Relaxed structures: Pna21 MgSiN2(010) on Fd-3m C(110)

2 cells of MgSiN2(010) on 6 of C(110), with [001] along [1-10]; the film is strained by +1.5% and +1.2% in the plane and −1.0% along its normal. The learned potential PET-MAD placed the film on the substrate, for up to three pairs of terminations. DFT then relaxed up to 6 Å on each side of the interface, with the rest of the substrate held and the rest of the film rigid, and the same atoms of each slab alone.

The interface (132 C, 12 H, 24 Mg, 48 N and 24 Si atoms), relaxed in r2SCAN+rVV10:
240
Lattice="5.0329 0 0 0 10.6764 0 0 0 46.08" pbc="T T F"
H 2.515 1.197 6.657
H 5.032 1.197 6.657
H 1.258 3.25 6.658
H 3.774 3.25 6.658
H 2.515 4.755 6.657
H 5.032 4.755 6.657
H 1.258 6.809 6.658
H 3.774 6.809 6.658
H 2.515 8.314 6.657
H 5.032 8.314 6.657
H 1.258 10.368 6.658
H 3.774 10.368 6.658
C 0 1.797 7.569
C 2.516 1.797 7.569
C 1.258 2.65 7.569
C 3.775 2.65 7.569
C 0 5.356 7.569
C 2.516 5.356 7.569
C 1.258 6.209 7.569
C 3.775 6.209 7.569
C 0 8.915 7.569
C 2.516 8.915 7.569
C 1.258 9.768 7.569
C 3.775 9.768 7.569
C 1.258 0.003 8.797
C 3.774 0.003 8.797
C 0 0.886 8.798
C 2.516 0.886 8.798
C 1.258 3.561 8.797
C 3.774 3.561 8.797
C 0 4.444 8.798
C 2.516 4.444 8.798
C 1.258 7.12 8.797
C 3.774 7.12 8.797
C 0 8.003 8.798
C 2.516 8.003 8.798
C 0 1.778 10.053
C 2.517 1.778 10.053
C 1.258 2.669 10.053
C 3.774 2.669 10.053
C 0 5.337 10.053
C 2.517 5.337 10.053
C 1.258 6.227 10.053
C 3.774 6.227 10.053
C 0 8.896 10.053
C 2.517 8.896 10.053
C 1.258 9.786 10.053
C 3.774 9.786 10.053
C 1.258 0 11.308
C 3.775 0 11.308
C 0 0.89 11.308
C 2.517 0.89 11.308
C 1.258 3.559 11.308
C 3.775 3.559 11.308
C 0 4.449 11.308
C 2.517 4.449 11.308
C 1.258 7.118 11.308
C 3.775 7.118 11.308
C 0 8.007 11.308
C 2.517 8.007 11.308
C 0 1.779 12.566
C 2.517 1.779 12.566
C 1.258 2.669 12.566
C 3.775 2.669 12.566
C 0 5.338 12.566
C 2.517 5.338 12.566
C 1.258 6.228 12.566
C 3.775 6.228 12.566
C 0 8.897 12.566
C 2.517 8.897 12.566
C 1.258 9.787 12.566
C 3.775 9.787 12.566
C 1.258 0 13.824
C 3.775 0 13.824
C 0 0.89 13.824
C 2.517 0.89 13.824
C 1.258 3.559 13.824
C 3.775 3.559 13.824
C 0 4.449 13.824
C 2.517 4.449 13.824
C 1.258 7.118 13.824
C 3.775 7.118 13.824
C 0 8.007 13.824
C 2.517 8.007 13.824
C 0 1.779 15.082
C 2.517 1.779 15.082
C 1.258 2.669 15.082
C 3.775 2.669 15.082
C 0 5.338 15.082
C 2.517 5.338 15.082
C 1.258 6.228 15.082
C 3.775 6.228 15.082
C 0 8.897 15.082
C 2.517 8.897 15.082
C 1.258 9.787 15.082
C 3.775 9.787 15.082
C 1.258 0 16.341
C 3.775 0 16.341
C 0 0.89 16.341
C 2.517 0.89 16.341
C 1.258 3.559 16.341
C 3.775 3.559 16.341
C 0 4.449 16.341
C 2.517 4.449 16.341
C 1.258 7.118 16.341
C 3.775 7.118 16.341
C 0 8.007 16.341
C 2.517 8.007 16.341
C 2.512 1.776 17.581
C 5.029 1.776 17.587
C 1.258 2.661 17.6
C 3.77 2.659 17.608
C 2.52 5.338 17.609
C 5.032 5.341 17.6
C 1.26 6.231 17.597
C 3.778 6.232 17.594
C 2.515 8.906 17.603
C 5.032 8.905 17.591
C 1.253 9.784 17.61
C 3.77 9.784 17.592
C 2.505 0.841 18.844
C 1.266 7.168 18.849
C 5.003 0.846 18.859
C 3.769 3.546 18.872
C 1.261 3.566 18.889
C 0.003 4.39 18.913
C 2.524 4.427 18.884
C 3.791 7.196 18.863
C 2.515 8.02 18.869
C 0.014 8.057 18.863
C 1.243 10.667 18.891
C 3.757 10.654 18.854
C 2.462 1.819 19.914
C 5.011 1.823 19.944
C 3.827 6.167 19.904
C 1.232 2.525 20.035
C 0.034 5.477 19.954
C 1.278 6.192 19.982
C 2.569 5.432 20.083
C 2.523 8.872 20.142
C 5.02 8.926 20.143
C 3.773 9.786 20.095
C 3.71 2.55 20.197
C 1.216 9.783 20.194
N 3.635 3.15 21.53
N 2.665 8.285 21.543
N 1.372 10.573 21.56
Mg 0.675 7.58 21.65
Si 2.861 4.653 21.844
Si 3.035 10.01 21.788
Mg 0.536 2.91 21.973
N 1.286 4.637 22.339
N 3.796 0.043 23.107
Si 0.499 0.144 23.188
Mg 3.022 1.978 23.248
N 3.726 5.376 23.169
Mg 2.949 7.271 23.311
Si 0.396 5.387 23.517
N 0.937 1.782 23.599
N 0.859 7.06 23.625
N 0.946 9.788 24.557
N 0.795 4.448 24.942
Si 0.425 8.125 24.902
Mg 3.022 9.991 24.926
Si 0.407 2.746 25.006
Mg 2.949 4.599 24.963
N 3.691 2.636 25.103
N 3.719 8.061 25.111
N 1.198 7.542 26.349
N 1.186 2.087 26.392
Mg 0.49 0.163 26.477
Si 2.923 2.032 26.542
Si 2.937 7.399 26.528
Mg 0.452 5.599 26.577
N 3.387 0.351 26.726
N 3.387 5.689 26.726
N 3.387 3.019 27.935
N 3.387 8.357 27.935
Mg 0.475 2.883 28.145
Si 2.932 4.713 28.126
Mg 0.475 8.221 28.145
Si 2.932 10.051 28.126
N 1.195 4.821 28.314
N 1.195 10.159 28.314
N 3.712 0.012 29.541
N 3.712 5.35 29.541
Si 0.417 0.12 29.728
Mg 2.989 1.949 29.708
Si 0.417 5.458 29.728
Mg 2.989 7.287 29.708
N 0.871 1.813 29.917
N 0.871 7.151 29.917
N 0.871 4.483 31.128
N 0.871 9.821 31.128
Si 0.416 2.789 31.317
Mg 2.989 4.619 31.337
Si 0.416 8.127 31.317
Mg 2.989 9.957 31.337
N 3.711 2.681 31.502
N 3.711 8.019 31.502
N 1.194 2.152 32.731
N 1.194 7.49 32.731
Mg 0.474 0.214 32.899
Si 2.931 2.045 32.918
Mg 0.474 5.553 32.899
Si 2.931 7.383 32.918
N 3.387 0.351 33.109
N 3.387 5.689 33.109
N 3.387 3.019 34.318
N 3.387 8.357 34.318
Mg 0.475 2.883 34.528
Si 2.932 4.713 34.508
Mg 0.475 8.221 34.528
Si 2.932 10.051 34.508
N 1.199 4.818 34.698
N 1.199 10.156 34.698
N 3.712 0.001 35.926
N 3.712 5.34 35.926
Mg 2.999 1.94 36.045
Mg 2.999 7.278 36.045
Si 0.415 0.114 36.113
Si 0.415 5.453 36.113
N 0.868 1.818 36.283
N 0.868 7.156 36.283
N 0.869 4.486 37.518
N 0.869 9.824 37.518
Si 0.443 2.794 37.695
Si 0.443 8.133 37.695
Mg 2.98 4.574 37.769
Mg 2.98 9.913 37.769
N 3.736 2.699 37.872
N 3.736 8.037 37.872
Si 2.864 1.752 38.975
Si 2.864 7.091 38.975
N 1.235 2.119 39.068
N 1.235 7.457 39.068
Mg 0.41 0.24 39.296
Mg 0.41 5.579 39.296
N 3.427 0.3 39.461
N 3.427 5.639 39.461

The strained slab of Pna21 MgSiN2(010) alone (24 Mg, 48 N and 24 Si atoms), relaxed in r2SCAN+rVV10:
96
Lattice="5.0329 0 0 0 10.6764 0 0 0 32" pbc="T T F"
N 3.418 2.92 7.059
N 3.418 8.258 7.059
Mg 0.404 2.855 7.214
Mg 0.404 8.193 7.214
N 1.221 4.738 7.447
N 1.222 10.076 7.447
Si 2.85 4.374 7.542
Si 2.85 9.712 7.542
N 3.726 5.325 8.642
N 3.725 10.664 8.641
Mg 2.969 1.861 8.747
Mg 2.97 7.2 8.747
Si 0.433 0.079 8.819
Si 0.433 5.417 8.82
N 0.863 1.771 8.998
N 0.863 7.109 8.998
N 0.858 4.441 10.235
N 0.858 9.779 10.235
Si 0.404 2.739 10.402
Si 0.404 8.077 10.402
Mg 2.988 4.564 10.467
Mg 2.988 9.902 10.467
N 3.699 2.624 10.588
N 3.699 7.963 10.588
N 1.185 2.103 11.82
N 1.185 7.441 11.82
Mg 0.462 0.171 11.998
Si 2.922 1.997 12.006
Mg 0.462 5.509 11.998
Si 2.922 7.335 12.006
N 3.377 0.301 12.204
N 3.377 5.639 12.204
N 3.376 2.969 13.413
N 3.376 8.307 13.413
Mg 0.464 2.833 13.623
Si 2.922 4.663 13.603
Mg 0.464 8.171 13.623
Si 2.922 10.001 13.603
N 1.185 4.771 13.791
N 1.185 10.109 13.791
N 3.702 5.3 15.018
N 3.702 10.638 15.018
Si 0.406 0.07 15.205
Mg 2.978 1.899 15.185
Si 0.406 5.408 15.205
Mg 2.978 7.237 15.185
N 0.86 1.763 15.395
N 0.86 7.101 15.395
N 0.861 4.433 16.605
N 0.861 9.771 16.605
Si 0.405 2.739 16.794
Mg 2.978 4.569 16.814
Si 0.405 8.077 16.794
Mg 2.978 9.907 16.814
N 3.7 2.631 16.979
N 3.7 7.969 16.979
N 1.183 2.102 18.209
N 1.183 7.44 18.209
Mg 0.464 0.164 18.376
Si 2.921 1.994 18.395
Mg 0.464 5.503 18.376
Si 2.921 7.333 18.395
N 3.377 0.301 18.586
N 3.377 5.639 18.586
N 3.376 2.969 19.795
N 3.376 8.307 19.795
Mg 0.464 2.833 20.005
Si 2.922 4.663 19.985
Mg 0.464 8.171 20.005
Si 2.922 10.001 19.985
N 1.188 4.768 20.175
N 1.188 10.106 20.175
N 3.701 5.29 21.404
N 3.701 10.628 21.404
Mg 2.989 1.89 21.522
Mg 2.989 7.228 21.522
Si 0.404 0.064 21.59
Si 0.404 5.402 21.59
N 0.858 1.768 21.76
N 0.858 7.106 21.76
N 0.859 4.435 22.995
N 0.859 9.774 22.995
Si 0.433 2.744 23.172
Mg 2.969 4.524 23.246
Si 0.433 8.082 23.172
Mg 2.969 9.863 23.246
N 3.726 2.649 23.349
N 3.726 7.987 23.349
Si 2.853 1.702 24.453
N 1.225 2.069 24.546
Si 2.853 7.041 24.453
N 1.225 7.407 24.546
Mg 0.4 0.19 24.773
Mg 0.4 5.529 24.773
N 3.416 0.25 24.938
N 3.416 5.589 24.938

The strained slab of Pna21 MgSiN2(010) alone (24 Mg, 48 N and 24 Si atoms), relaxed in r2SCAN+rVV10:
96
Lattice="5.0329 0 0 0 10.6764 0 0 0 32" pbc="T T F"
N 1.863 1.197 7.041
N 1.863 6.535 7.041
Mg 1.108 3.037 7.208
Mg 1.108 8.375 7.208
Si 3.405 1.432 7.518
N 4.127 2.961 7.471
Si 3.405 6.77 7.518
N 4.127 8.299 7.471
N 4.097 0.303 8.614
N 4.097 5.641 8.614
Mg 1.133 0.434 8.775
Si 3.618 3.952 8.806
Mg 1.133 5.772 8.775
Si 3.618 9.29 8.806
N 1.881 3.851 8.988
N 1.881 9.19 8.988
N 4.396 3.338 10.243
N 4.396 8.676 10.243
Mg 3.683 1.392 10.428
Si 1.104 3.214 10.41
Mg 3.683 6.731 10.428
Si 1.104 8.552 10.41
N 1.555 1.512 10.596
N 1.555 6.85 10.596
N 1.566 4.184 11.813
N 1.566 9.522 11.813
Si 1.113 0.542 12.001
Mg 3.679 4.057 12.034
Si 1.113 5.88 12.001
Mg 3.679 9.395 12.034
N 4.407 0.65 12.194
N 4.407 5.989 12.194
N 1.891 1.179 13.422
N 1.891 6.518 13.422
Si 3.629 1.287 13.608
Mg 1.168 3.116 13.589
Si 3.629 6.625 13.608
Mg 1.168 8.455 13.589
N 4.083 2.981 13.798
N 4.083 8.319 13.798
N 4.083 0.312 15.008
N 4.083 5.65 15.008
Mg 1.168 0.448 15.217
Si 3.628 3.957 15.198
Mg 1.168 5.787 15.217
Si 3.628 9.295 15.198
N 1.89 3.849 15.383
N 1.89 9.187 15.383
N 4.406 3.319 16.612
N 4.406 8.657 16.612
Mg 3.686 1.382 16.779
Si 1.11 3.212 16.798
Mg 3.686 6.72 16.779
Si 1.11 8.55 16.798
N 1.566 1.519 16.989
N 1.566 6.857 16.989
N 1.566 4.186 18.198
N 1.566 9.525 18.198
Si 1.111 0.542 18.389
Mg 3.687 4.051 18.408
Si 1.111 5.881 18.389
Mg 3.687 9.389 18.408
N 4.407 0.65 18.577
N 4.407 5.989 18.577
N 1.891 1.179 19.804
N 1.891 6.518 19.804
Si 3.629 1.287 19.991
Mg 1.168 3.116 19.971
Si 3.629 6.625 19.991
Mg 1.168 8.455 19.971
N 4.08 2.983 20.181
N 4.08 8.321 20.181
N 4.072 0.317 21.396
N 4.072 5.655 21.396
Mg 1.168 0.438 21.566
Si 3.625 3.954 21.582
Mg 1.168 5.777 21.566
Si 3.625 9.293 21.582
N 1.885 3.832 21.756
N 1.885 9.17 21.756
N 4.403 3.32 23.006
N 4.403 8.659 23.006
Mg 3.65 1.401 23.206
Si 1.104 3.216 23.19
Mg 3.65 6.739 23.206
Si 1.104 8.555 23.19
N 1.58 1.527 23.378
N 1.58 6.865 23.378
Si 0.89 0.4 24.474
N 1.61 4.209 24.527
Si 0.89 5.738 24.474
N 1.61 9.547 24.527
Mg 3.626 4.139 24.783
Mg 3.626 9.477 24.783
N 4.38 0.639 24.941
N 4.38 5.977 24.941
